Relaxed structures: AuSr on amorphous Al2O3

The learned potential PET-MAD made the oxide and the electrode by melting and quenching. DFT then relaxed the atoms toward forces of 0.1 eV/Å.

A periodic stack of oxide and electrode (Al58Au17O87Sr16), relaxed in r2SCAN:
178
Lattice="10.5 0 0 0 10.5 0 0 0 26.6525" pbc="T T T"
O 8.858 2.417 0.135
Al 2.43 6.234 0.071
O 0.749 6.681 0.266
Al 1.544 2.962 0.408
O 8.827 8.342 0.417
O 8.996 5.815 0.494
Al 4.682 1.239 0.604
O 3.318 2.393 0.596
O 6.386 6.728 0.566
Al 8.507 10.165 0.559
O 1.027 1.297 1.115
O 0.073 3.864 1.156
Al 5.091 5.757 1.324
O 2.323 9.087 1.335
Al 7.531 7.719 1.477
O 3.459 6.312 1.605
Al 10.401 5.614 1.668
O 7.148 9.403 1.774
O 9.19 0.629 1.908
Al 9.266 2.466 1.899
O 5.656 1.183 2.091
O 7.79 3.325 2.544
Al 0.394 0.69 2.695
O 5.733 4.97 2.72
O 1.082 6.139 2.891
Al 2.038 9.221 2.981
Al 6.448 10.324 3.034
O 7.348 6.98 3.09
Al 6.419 2.405 3.179
Al 7.571 5.065 3.235
O 9.335 5.408 3.228
Al 2.772 6.316 3.229
O 10.355 2.258 3.397
O 0.256 9.475 3.354
O 2.219 0.431 3.472
O 2.732 7.947 3.98
O 7.15 1.05 4.139
O 5.106 2.932 4.172
O 3.202 4.976 4.239
O 5.746 9.203 4.234
Al 0.089 5.943 4.377
Al 5.011 4.741 4.478
Al 6.5 7.566 4.516
O 7.044 4.656 4.888
Al 0.052 2.87 5.048
O 5.169 6.516 4.97
Al 10.408 9.166 5.066
Al 2.343 0.667 5.2
O 0.69 4.537 5.266
O 0.356 7.451 5.304
O 4.072 0.848 5.744
O 1.262 1.857 5.785
Al 2.25 8.012 5.75
Al 5.097 9.862 5.836
O 9.071 10.029 5.839
Al 7.764 1.092 5.867
Al 4.922 2.451 5.855
O 8.969 2.596 5.865
O 1.513 9.664 5.859
O 7.428 7.629 6.006
Al 2.476 4.659 6.066
Al 7.696 3.823 6.306
O 4.309 4.059 6.286
O 2.745 6.442 6.441
O 3.995 8.614 6.376
O 6.565 2.418 6.517
Al 4.464 6.903 6.562
O 6.636 10.261 6.596
Al 7.957 9.104 6.973
O 7.922 4.981 7.596
Al 7.282 6.633 7.603
O 5.532 6.487 7.831
Sr 0.529 1.01 8.022
O 8.051 8.042 8.368
Au 1.773 3.938 8.486
Sr 4.938 4.342 8.9
Sr 9.4 4.516 10.022
Sr 8.427 9.113 10.546
Au 5.564 0.482 10.555
Au 1.229 9.813 10.584
Au 2.454 5.221 10.827
Sr 4.183 8.081 10.949
Au 6.688 6.002 11.011
Au 6.507 3.031 11.215
Sr 2.718 1.992 11.345
Au 0.49 7.207 11.432
Au 10.082 1.128 12.143
Au 8.715 3.487 12.946
Sr 4.91 4.737 13.452
Sr 6.243 0.799 13.587
Sr 0.956 5.002 13.599
Sr 8.161 6.684 13.673
Sr 1.695 9.447 13.683
Au 8.976 9.67 14.082
Au 5.087 7.818 14.294
Au 3.132 1.916 14.563
Sr 10.088 1.791 15.35
Au 7.407 3.54 15.447
Au 10.467 7.625 15.556
Au 4.297 10.126 15.745
Au 1.95 3.918 16.204
Au 6.377 6.047 16.329
Sr 3.044 7.017 16.661
Sr 7.256 8.994 16.785
Sr 5.027 2.75 17.402
Sr 9.445 5.357 17.535
Al 6.473 5.888 18.834
O 2.151 6.574 18.906
O 9.736 7.545 19.113
O 4.883 5.136 19.198
O 5.826 1.868 19.575
O 7.906 5.167 19.631
O 6.688 7.568 19.636
Al 3.49 5.928 19.872
Al 0.729 6.991 19.873
Al 8.411 8.111 20.125
O 7.953 9.811 20.087
Al 6.766 0.53 20.389
O 0.134 5.359 20.581
O 4.024 7.367 20.842
Al 5.57 8.176 20.891
Al 5.846 2.904 21.022
Al 8.898 5.308 21.051
O 5.367 9.964 21.121
O 2.701 5.271 21.323
O 1.225 7.828 21.354
O 7.221 1.791 21.588
O 8.948 7.158 21.679
O 5.992 4.392 21.881
Al 1.119 4.892 22.002
O 4.527 2.118 22.09
O 9.027 4.012 22.209
Al 2.729 7.001 22.196
Al 4.383 0.275 22.334
O 6.351 7.473 22.31
O 2.647 0.676 22.781
Al 8.235 2.583 22.774
O 1.347 3.29 22.791
Al 5.747 5.816 22.783
Al 10.409 7.552 22.789
Al 2.9 2.478 22.9
O 1.136 6.254 23.177
O 3.156 8.59 23.245
O 0.19 9.361 23.324
O 4.128 6.244 23.377
O 9.547 1.566 23.542
Al 1.894 9.782 23.6
Al 7.419 7.76 23.793
O 5.219 0.428 23.892
O 7.749 9.571 23.93
Al 5.359 2.191 24.085
O 7.08 2.521 24.127
Al 0.167 2.905 24.13
Al 9.338 10.32 24.089
O 6.817 6.02 24.225
O 3.818 3.086 24.288
O 9.234 7.378 24.384
Al 4.23 7.661 24.367
O 5.803 8.299 24.805
O 9.953 4.245 24.883
Al 6.186 9.992 25.075
O 1.142 2.159 25.414
O 2.009 10.027 25.375
Al 6.513 5.542 25.847
O 3.279 7.55 25.846
O 9.787 10.383 25.821
Al 7.286 2.324 25.944
O 5.439 2.309 26.005
Al 3.892 3.586 26.012
Al 9.711 7.135 26.088
O 7.217 0.461 26.171
Al 0.829 0.588 26.177
O 7.36 4.12 26.196
Al 9.141 4.16 26.372
O 2.352 4.494 26.384
O 4.883 5.001 26.365
Al 3.13 9.212 26.518
O 4.609 10.16 26.475

A periodic stack of oxide and electrode (Al58Au17O87Sr16), relaxed in r2SCAN:
178
Lattice="10.5 0 0 0 10.5 0 0 0 26.1212" pbc="T T T"
O 10.157 1.003 0.053
O 7.378 2.562 0.338
O 2.455 9.93 0.357
O 7.073 7.643 0.519
O 2.629 1.876 0.55
Al 2.404 8.022 0.669
Al 0.613 10.078 0.843
Al 8.526 1.291 0.873
O 4.307 8.033 0.892
O 5.347 3.749 1.145
Al 7.148 4.29 1.191
O 0.424 3.269 1.276
Al 1.601 4.759 1.379
O 2.385 6.489 1.597
O 0.823 8.44 1.632
Al 2.83 0.727 1.922
O 0.075 5.506 2.078
O 6.809 5.754 2.3
Al 7.444 7.385 2.282
O 1.12 0.508 2.422
O 8.866 0.851 2.484
Al 9.881 3.93 2.502
Al 4.335 3.495 2.598
O 8.148 3.822 2.572
Al 4.689 8.405 2.59
O 2.846 4.401 2.67
Al 0.263 7.14 2.704
O 3.843 9.905 2.926
O 3.893 1.833 2.969
O 6.409 8.647 3.04
O 9.03 7.513 3.126
Al 2.869 6.082 3.237
Al 10.278 1.124 3.435
O 4.321 6.972 3.639
O 10.252 2.885 3.889
Al 7.11 4.737 3.883
O 5.358 4.071 3.958
O 1.45 6.734 4.061
Al 4.372 0.629 4.158
O 6.139 0.625 4.617
Al 6.663 9.411 4.689
O 9.365 5.381 4.767
O 7.006 6.372 4.813
Al 8.74 7.041 4.925
O 10.142 0.367 5.056
O 7.637 3.437 5.144
Al 9.409 3.742 5.231
Al 5.319 6.834 5.181
O 2.818 3.655 5.305
O 8.141 8.835 5.406
O 5.288 8.594 5.514
Al 4.464 4.014 5.553
O 3.554 0.337 5.673
Al 6.752 1.999 5.721
O 10.257 7.702 5.847
Al 1.332 6.834 5.868
Al 9.752 9.37 6.009
O 4.712 5.607 6.237
O 5.166 2.553 6.348
O 2.646 7.898 6.349
O 10.387 2.963 6.513
Al 3.813 9.2 6.492
Al 9.718 1.311 6.571
Al 1.669 3.623 6.612
O 7.973 1.316 6.738
O 1.458 5.385 6.877
Al 3.895 1.454 7.18
O 10.04 10.329 7.513
O 2.395 2.333 7.617
Sr 3.421 6.388 8.329
Au 4.441 10.049 8.682
Sr 7.724 10.489 8.874
Sr 1.466 0.5 9.17
Au 5.961 7.999 9.775
Sr 7.754 5.281 9.916
Au 3.349 8.634 10.792
Au 7.871 2.339 11.19
Au 8.37 8.281 11.192
Au 3.517 5.912 11.501
Sr 5.047 0.87 11.557
Au 5.475 3.952 11.599
Sr 0.722 7.267 11.739
Au 1.976 0.143 12.22
Au 9.614 4.371 12.338
Sr 2.092 3.379 12.873
Sr 5.91 7.407 12.974
Sr 9.465 0.209 13.09
Au 4.605 4.752 14.172
Au 2.427 6.468 14.223
Sr 7.141 3.108 14.298
Au 6.187 10.374 14.333
Au 10.23 2.915 14.862
Sr 3.075 9.565 14.994
Sr 9.928 6.014 15.383
Au 6.699 5.954 15.708
Au 8.562 0.772 15.903
Au 10.376 9.177 16.242
Au 1.871 7.313 16.828
Sr 6.875 8.829 16.945
Sr 3.974 5.081 17.131
Sr 0.947 1.565 17.411
Al 3.858 10.457 18.312
O 4.682 1.559 19.036
O 2.235 10.392 19.027
O 7.929 8.495 19.114
O 7.643 0.928 19.256
O 2.206 2.741 19.264
O 10.106 0.785 19.55
O 9.978 3.512 19.513
O 4.582 4.384 19.549
O 5.082 9.709 19.605
Sr 1.11 6.897 19.669
Al 8.775 9.941 19.682
Al 8.931 2.14 19.771
Al 5.988 0.749 19.893
Al 3.836 2.812 19.879
O 5.683 7.027 20.077
Al 7.526 7.1 20.094
Al 0.967 10.307 20.151
Al 1.031 3.468 20.305
O 10.316 8.916 20.413
O 7.413 5.236 20.515
Al 5.628 5.318 20.536
Al 4.657 8.365 20.645
O 1.922 4.897 20.887
O 2.927 8.159 21.003
O 8.405 2.565 21.442
O 8.359 10.159 21.439
O 6.093 1.332 21.535
O 3.908 2.886 21.725
Al 8.334 4.326 21.749
O 8.067 7.532 21.733
O 1.408 10.488 21.882
O 0.879 2.73 21.989
Al 3.3 4.567 21.967
Al 9.374 8.761 22.066
O 4.932 5.324 22.208
O 5.489 8.742 22.225
Al 1.967 8.822 22.335
Al 7.861 1.101 22.393
O 9.788 4.941 22.543
O 0.405 8.1 22.849
Al 5.118 1.993 22.9
Al 0.745 1.254 22.962
Al 6.999 8.156 23.028
Al 0.741 4.135 23.075
O 7.48 4.477 23.331
O 9.557 0.857 23.409
O 2.327 4.914 23.407
Al 4.462 9.496 23.453
O 4.101 0.707 23.657
O 2.938 8.84 23.728
O 6.757 1.119 23.823
Al 5.805 5.093 23.82
O 8.408 8.98 23.758
O 6.689 6.828 24.201
O 5.238 3.348 24.264
O 1.679 1.544 24.426
Al 9.014 4.7 24.359
O 10.431 3.614 24.61
Al 0.357 7.671 24.583
O 9.573 6.472 24.776
O 5.593 9.082 24.773
Al 9.249 10.285 24.821
Al 2.824 5.598 24.975
O 4.568 6.012 25.012
Al 6.342 0.132 25.22
Al 3.143 0.844 25.288
O 1.864 7.085 25.302
O 10.481 9.162 25.43
Al 8 6.774 25.454
Al 5.421 7.512 25.701
Al 1.054 2.629 25.848
Al 5.65 2.662 25.892
O 2.167 4.316 25.921
O 7.887 5.046 25.863
O 5.013 1.017 26.008
O 7.876 10.442 26.002

A periodic stack of oxide and electrode (Al58Au17O87Sr16), relaxed in r2SCAN:
178
Lattice="10.5 0 0 0 10.5 0 0 0 26.8511" pbc="T T T"
O 8.27 8.077 0.279
O 6.166 10.244 0.457
O 0.712 0.708 0.554
O 8.245 1.724 0.721
O 5.663 7.12 0.693
Al 6.478 5.588 0.891
Al 6.614 8.56 0.937
Al 9.413 6.9 1.01
Al 2.366 1 1.296
Al 9.789 1.35 1.41
Al 3.473 5.782 1.4
O 4.973 4.678 1.498
Al 1.944 8.432 1.637
Al 7.11 0.6 1.878
O 7.978 6.073 1.895
O 0.451 7.403 1.909
O 3.054 2.393 2.127
O 5.98 1.845 2.358
Al 4.785 3.06 2.414
O 2.223 4.921 2.446
O 3.188 7.342 2.404
O 2.247 10.061 2.398
O 8.883 0.336 2.643
O 6.834 9.271 2.586
O 0.038 2.264 2.787
Al 1.061 6.103 3.094
O 10.056 5.249 3.329
Al 2.404 3.293 3.534
Al 8.36 5.714 3.555
Al 9.942 0.83 3.937
O 4.135 3.744 3.962
Al 9.964 3.542 4.062
Al 6.786 8.612 4.197
Al 2.226 10.368 4.151
Al 3.523 7.404 4.26
O 8.154 4.147 4.39
O 1.636 6.989 4.511
O 8.018 7.186 4.493
O 5.378 7.584 4.481
O 2.646 1.508 4.584
O 1.159 3.828 4.725
O 0.52 10.157 4.753
O 3.246 9.132 4.851
O 9.652 2.055 5.1
O 6.782 9.9 5.523
Al 4.382 4.37 5.586
O 3.8 6.096 5.583
O 5.333 2.084 5.897
Al 3.637 1.755 6.049
Al 7.541 4.105 6.098
O 5.965 4.976 6.134
Al 5.395 6.788 6.146
Al 8.463 6.936 6.241
Al 1.112 7.048 6.217
O 9.952 7.839 6.326
Al 0.135 9.501 6.447
Al 6.643 1.111 6.455
O 3.162 3.436 6.532
Al 1.454 3.963 6.494
Al 3.278 9.27 6.656
O 7.826 2.45 6.798
O 8.633 5.3 6.795
Al 9.579 1.921 6.871
O 6.953 7.502 6.914
O 1.666 8.631 6.904
O 3.42 0.417 7.137
O 1.196 5.581 7.079
O 4.669 8.302 7.092
Al 6.268 9.109 7.124
O 9.708 0.208 7.272
O 0.29 3.034 7.403
O 6.47 0.123 7.952
Sr 10.034 4.978 8.856
Sr 4.412 0.679 9.525
Sr 8.678 10.233 9.668
Au 1.403 10.023 10.563
Au 8.317 2.795 10.665
Au 10.377 7.521 10.754
Au 6.037 8.74 11.165
Au 5.599 2.847 11.432
Sr 7.155 5.702 11.494
Sr 3.092 7.72 11.648
Sr 0.872 2.397 11.682
Au 4.786 0.337 12.642
Au 10.098 9.686 12.672
Au 9.173 3.952 13.226
Sr 7.661 1.289 13.48
Sr 10.489 6.603 13.937
Sr 4.113 4.099 14.016
Sr 2.202 0.011 14.351
Sr 5.995 8.241 14.446
Au 1.098 3.266 14.77
Au 7.184 5.262 14.781
Au 2.981 7.332 14.879
Au 9.081 9.264 15.245
Au 5.229 0.775 15.441
Au 9.385 4.223 16.266
Au 0.969 8.4 16.529
Au 3.036 2.294 16.607
Sr 10.195 1.277 17.101
Sr 6.281 3.194 17.109
Au 7.051 9.85 17.179
Sr 1.904 5.345 17.535
Sr 8.529 6.911 17.522
Sr 3.806 9.877 17.814
O 9.026 0.919 19.161
Al 8.194 9.778 19.433
O 6.469 2.832 19.578
O 9.393 6.081 19.839
O 9.902 9.048 19.859
O 2.288 9.313 19.9
Al 7.857 1.85 20.027
O 2.805 6.158 20.033
O 6.647 5.641 20.093
O 4.377 0.896 20.199
O 4.913 8.394 20.265
O 1.021 1.389 20.417
Al 0.753 10.006 20.43
Al 5.068 2.581 20.544
Al 8.205 4.936 20.497
Al 3.113 7.862 20.476
O 7.072 0.302 20.576
O 3.345 3.231 20.572
O 7.733 8.2 20.644
Al 2.767 1.503 20.746
O 8.908 3.197 20.702
Al 6.27 7.221 20.701
Al 9.424 7.586 20.745
Al 5.481 10.083 20.837
Al 2.647 4.804 21.157
Al 0.062 2.748 21.281
O 0.873 4.399 21.549
O 8.443 5.414 22.249
O 0.01 7.219 22.188
O 2.872 7.732 22.236
O 0.68 9.766 22.18
O 5.294 2.462 22.312
O 2.812 1.036 22.46
O 5.866 7.023 22.476
O 5.166 10.054 22.54
Al 10.24 5.503 22.552
O 3.682 5.079 22.653
O 0.168 2.112 22.931
Al 4.151 6.779 23.07
Al 1.295 8.226 23.108
Al 1.3 0.532 23.281
Al 4.426 1.105 23.301
Al 4.807 3.815 23.426
Al 7.134 6.02 23.38
O 6.077 4.807 23.969
Al 5.441 9.176 24.096
O 10.409 4.861 24.188
O 3.827 2.631 24.308
O 1.844 9.504 24.318
O 1.6 6.926 24.5
Al 0.138 2.968 24.55
O 4.273 7.799 24.55
O 7.016 8.914 24.634
O 8.267 6.553 24.676
O 4.716 0.128 24.805
O 1.202 1.317 24.965
Al 8.453 8.326 25.328
O 9.062 3.194 25.361
O 9.913 9.261 25.354
Al 2.632 2.338 25.528
Al 8.914 5.064 25.507
O 1.542 3.729 25.614
Al 1.211 5.533 25.626
Al 2.777 7.767 25.565
Al 0.889 10.04 25.83
O 6.075 2.264 25.953
Al 5.191 0.861 26.32
Al 7.606 2.844 26.36
O 7.487 4.637 26.628
O 10.146 5.838 26.599
O 3.413 1.268 26.736
O 2.68 6.216 26.669
O 2.073 8.896 26.787

A periodic stack of oxide and electrode (Al58Au17O87Sr16), relaxed in r2SCAN:
178
Lattice="10.5 0 0 0 10.5 0 0 0 26.1323" pbc="T T T"
O 7.734 2.896 0.06
O 8.679 5.545 0.17
O 7.837 0.09 0.278
O 4.988 2.861 0.257
Al 4.723 4.773 0.553
O 5.609 6.365 0.638
Al 7.41 6.772 0.611
O 4.257 0.288 0.973
O 2.96 4.758 1.049
O 3.451 8.115 0.997
Al 6.443 2.8 1.223
Al 2.644 9.808 1.182
Al 0.4 1.708 1.35
O 0.441 6.008 1.315
Al 1.846 7.253 1.284
O 6.943 8.2 1.699
O 1.867 0.812 1.827
Al 5.054 7.722 1.782
Al 7.932 0.346 2.018
O 1.105 3.133 2.037
O 5.9 4.233 2.05
O 1.325 8.817 2.127
O 9.531 1.105 2.329
O 6.481 1.367 2.261
Al 1.799 4.718 2.528
O 7.92 6.105 2.544
Al 4.987 0.414 2.56
Al 9.722 6.01 2.678
O 2.319 6.46 2.889
O 4.946 9.18 2.964
Al 2.354 2.082 3.11
Al 6.41 5.413 3.228
Al 7.901 8.191 3.239
O 4.962 6.531 3.295
O 9.628 7.702 3.3
O 7.733 9.998 3.572
O 3.908 1.245 3.661
O 2.935 3.743 3.679
Al 0.531 8.679 3.744
O 0.243 5.059 3.758
Al 9.986 1.004 4.027
O 1.13 1.567 4.311
Al 3.347 6.627 4.272
Al 5.445 8.689 4.594
O 6.946 7.734 4.693
O 10.163 9.901 4.738
O 7.008 4.975 4.827
O 8.701 1.771 4.932
O 1.464 8.08 5.14
Al 7.186 0.653 5.285
O 4.054 7.909 5.334
Al 3.552 4.002 5.385
O 5.559 10.244 5.355
Al 4.324 1.116 5.456
O 6.001 2.063 5.537
Al 0.74 4.984 5.46
O 2.549 5.487 5.498
Al 6.535 3.687 6.036
Al 7.201 6.45 5.971
O 2.826 0.103 6.058
Al 1.575 1.67 6.053
O 3.187 2.452 6.074
O 0.509 3.375 6.127
Al 2.786 8.879 6.119
O 4.958 4.493 6.319
Al 9.438 2.545 6.402
Al 9.669 10.078 6.526
O 10.468 6.045 6.592
O 7.975 10.46 6.715
Al 0.746 7.548 6.825
O 0.033 1.109 6.854
O 8.071 3.487 6.952
O 10.286 8.81 7.485
O 2.337 7.96 7.551
Sr 4.014 6.192 8.208
Sr 8.945 5.247 8.634
Sr 7.071 0.062 9.13
Sr 1.325 9.287 9.63
Au 1.459 5.473 9.959
Au 4.098 0.292 10.482
Au 7.523 3.009 10.461
Au 7.26 7.666 10.5
Au 9.682 1.145 10.782
Au 4.473 8.042 10.906
Au 9.985 7.172 10.963
Sr 2.15 2.673 11.172
Sr 5.869 5.392 12.031
Au 5.29 2.258 12.156
Sr 2.166 6.495 12.883
Sr 8.637 9.227 12.982
Au 0.688 0.756 13.244
Sr 8.572 2.821 13.349
Sr 3.949 10.073 13.605
Au 1.224 3.467 14.254
Au 0.96 8.834 14.662
Au 7.089 5.239 14.94
Au 4.673 6.688 15.041
Sr 4.437 3.333 15.161
Au 7.648 0.606 15.398
Sr 9.999 5.93 15.806
Au 5.716 9.081 16.108
Sr 0.334 1.099 16.36
Au 9.094 8.92 16.376
Au 4.194 0.872 17.138
Sr 2.914 8.574 17.308
Sr 6.596 6.389 17.908
O 9.223 6.057 18.239
Al 9.444 7.83 18.538
Sr 7.046 10.496 18.524
O 10.121 0.672 19.026
O 0.494 8.265 19.472
O 2.512 10.321 19.458
Al 3.559 1.424 19.589
Al 9.162 5.003 19.643
O 8.047 8.19 19.569
Al 0.776 10.041 19.64
O 7.59 1.971 19.832
O 7.329 4.663 19.754
O 10.006 3.411 19.852
Al 9.283 1.815 20.046
O 4.848 2.804 20.057
O 0.74 5.64 20.068
O 2.337 2.847 20.331
O 5.804 7.019 20.467
Al 6.508 3.141 20.627
Al 1.035 3.991 20.595
Al 1.373 7.162 20.649
O 3.001 7.967 20.783
O 3.32 5.394 20.945
Al 3.738 3.745 21.037
Al 7.048 8.296 20.995
O 8.898 5.728 21.263
Al 7.085 5.773 21.27
Al 2.826 9.708 21.346
O 6.825 9.936 21.326
O 3.862 0.65 21.421
Al 4.259 6.78 21.369
O 1.04 10.081 21.401
O 9.237 1.063 21.715
O 6.059 4.503 21.889
O 6.38 1.977 22.218
Al 7.547 0.689 22.26
O 0.559 4.27 22.304
O 0.748 7.245 22.398
O 7.29 7.279 22.436
Al 10.143 5.832 22.466
Al 0.111 0.408 22.593
Al 4.703 1.638 22.639
O 4.03 3.281 22.746
O 4.791 6.536 23.069
O 2.85 9.017 23.145
O 0.884 1.766 23.434
Al 5.042 4.733 23.469
Al 0.168 3.378 23.767
Al 1.266 8.3 23.846
O 7.869 0.313 24
O 9.496 5.574 24.049
Al 6.341 7.122 23.951
O 0.356 9.848 23.986
O 8.981 2.992 24.145
O 4.481 0.823 24.227
O 6.605 5.223 24.398
Al 3.943 9.601 24.389
O 5.556 8.877 24.498
Al 1.26 0.792 24.917
Al 8.148 4.452 24.921
O 4.002 4.697 24.962
O 0.874 4.335 25.143
Al 7.196 9.513 25.107
O 7.58 7.772 25.224
Al 8.551 1.539 25.278
O 1.094 7.296 25.363
O 2.444 2.19 25.549
O 2.481 10.047 25.5
Al 2.511 3.982 25.619
Al 10.422 5.88 25.625
Al 4.045 1.517 25.825
O 10.318 1.328 25.877

A periodic stack of oxide and electrode (Al58Au17O87Sr16), relaxed in r2SCAN:
178
Lattice="10.5 0 0 0 10.5 0 0 0 25.708" pbc="T T T"
O 7.605 8.461 0.057
Al 9.873 3.377 0.379
O 1.933 6.02 0.603
O 6.923 5.711 0.691
Al 0.275 6.404 0.682
O 1.182 3.309 1.019
O 4.285 1.774 1.18
O 9.087 1.946 1.222
O 4.154 4.674 1.228
O 9.81 5.001 1.282
O 2.472 9.61 1.344
O 6.592 3.23 1.429
O 6.691 0.293 1.513
Al 4.902 10.482 1.466
Al 9.965 0.402 1.553
Al 7.29 9.077 1.749
O 0.258 7.757 1.888
O 5.493 8.698 1.9
Al 7.473 1.794 1.955
Al 4.906 3.222 1.997
Al 2.848 5.617 2.007
O 0.895 1.099 2.218
Al 1.81 8.399 2.433
O 8.977 9.659 2.369
Al 6.958 5.96 2.458
Al 1.357 2.936 2.739
O 3.101 7.254 2.728
O 7.783 7.524 2.657
Al 2.378 0.406 2.912
Al 9.542 4.787 3.024
O 4.145 0.103 3.139
Al 4.749 7.765 3.2
Al 9.434 7.978 3.175
O 7.832 4.683 3.325
O 2.159 4.681 3.36
O 5.474 6.149 3.4
O 10.324 3.322 3.562
O 7.578 1.88 3.678
O 5.299 3.491 3.689
O 2.459 2.018 3.763
O 9.919 6.266 3.771
O 1.546 9.535 3.818
Al 7.127 3.462 4.442
O 4.855 8.657 4.726
Al 4.846 4.857 4.771
Al 4.751 10.459 4.815
O 9.712 0.636 4.944
O 9.859 8.35 4.932
Al 10.066 2.369 5.046
Al 2.284 5.153 5.19
Al 0.352 9.776 5.237
O 3.731 6.219 5.327
Al 7.896 1.013 5.421
O 6.141 0.748 5.47
Al 2.586 2.26 5.516
Al 9.974 6.619 5.507
O 8.476 2.868 5.682
O 3.438 3.81 5.664
O 6.3 4.49 5.743
O 3.448 0.712 5.843
O 0.954 2.664 6.038
O 0.907 5.753 6.025
Al 4.534 7.605 6.147
O 8.706 5.981 6.473
O 1.139 9.857 6.778
O 5.944 7 6.945
Al 7.057 5.641 7.029
O 3.805 8.725 7.242
Al 2.823 10.183 7.274
Sr 5.479 2.47 7.398
Sr 9.945 4.175 7.758
Au 7.856 0.252 7.978
Sr 5.65 8.408 8.993
Au 3.222 1.222 9.191
Au 7.159 4.406 9.228
Sr 0.21 10.418 9.16
Au 4.771 3.33 10.35
Sr 7.048 1.273 10.983
Au 9.184 3.731 11.142
Au 3.949 10.187 11.299
Sr 1.903 3.217 11.601
Au 10.039 1.109 12.054
Au 6.165 8.697 12.057
Sr 6.677 5.377 12.311
Sr 3.106 7.511 12.916
Sr 9.218 8.737 13.193
Au 9.718 5.29 13.507
Au 1.378 1.622 14.15
Sr 4.689 0.514 14.299
Au 5.841 7.975 14.74
Sr 8.855 2.238 14.81
Au 6.068 3.355 14.808
Au 1.804 9.526 14.908
Au 4.419 5.476 15.148
Au 0.467 7.125 15.287
Au 7.78 9.773 15.711
Sr 1.522 4.233 15.906
Sr 7.914 6.074 16.121
Au 2.222 1.119 16.776
Sr 3.466 7.823 16.802
Sr 10.389 9.676 17.56
Sr 4.96 3.486 17.93
O 2.482 3.866 18.371
Al 8.563 4.247 18.7
Al 1.673 2.294 18.909
O 6.86 4.965 18.877
O 3.694 8.592 19.066
O 6.74 10.135 19.211
O 8.223 2.496 19.327
O 9.318 8.191 19.336
Al 2.421 5.208 19.446
O 0.247 3.18 19.547
O 4.128 5.63 19.539
O 1.517 6.81 19.522
Al 5.174 9.293 19.621
O 0.388 0.661 19.727
O 6.203 7.733 19.668
Al 5.825 5.989 19.823
Al 7.726 8.712 19.796
Al 7.062 1.28 19.927
O 9.54 5.373 20.114
O 5.554 2.09 20.208
Al 10.29 6.973 20.174
Al 9.66 1.858 20.256
Al 2.752 7.881 20.348
O 2.642 1.717 20.593
Al 1.54 0.388 21.019
O 8.428 0.611 20.95
Al 0.072 4.24 21.088
O 1.825 4.705 21.099
O 1.793 9.13 21.117
O 4.696 10.118 21.063
Al 4.234 2.009 21.375
O 6.189 5.85 21.624
O 7.687 8.611 21.574
O 10.001 2.711 21.797
O 3.354 6.984 21.769
O 4.385 3.815 21.96
O 0.007 7.346 21.989
Al 3.191 5.183 22.08
Al 6.614 7.439 22.339
Al 8.36 10.117 22.413
O 7.347 3.156 22.632
Al 6.006 4.313 22.571
O 0.798 0.218 22.652
Al 0.863 8.86 22.666
Al 5.123 10.103 22.728
O 9.831 4.918 22.819
O 5.226 8.334 23.044
O 6.774 0.066 23.11
O 4.382 1.228 23.055
Al 9.214 3.287 23.29
Al 9.468 6.549 23.287
O 9.516 9.142 23.394
Al 7.178 1.681 23.637
Al 3.701 7.402 23.613
O 8.891 1.255 23.65
O 7.644 6.837 23.676
O 3.091 5.654 23.761
O 2.322 8.653 23.978
Al 0.098 0.86 24.181
O 5.735 4.676 24.307
O 0.228 2.732 24.513
O 3.439 3.221 24.81
Al 4.49 1.709 24.913
O 6.189 2.219 24.917
O 10.025 7.119 24.946
O 1.853 0.904 24.963
O 8.512 3.756 24.961
Al 4.089 5.04 25.093
O 4.766 6.903 25.086
Al 9.227 8.75 25.088
Al 6.574 7.003 25.22
Al 1.876 2.647 25.267
Al 2.672 9.878 25.301
O 4.39 10.366 25.334
Al 6.857 3.975 25.536
O 10.113 10.205 25.62
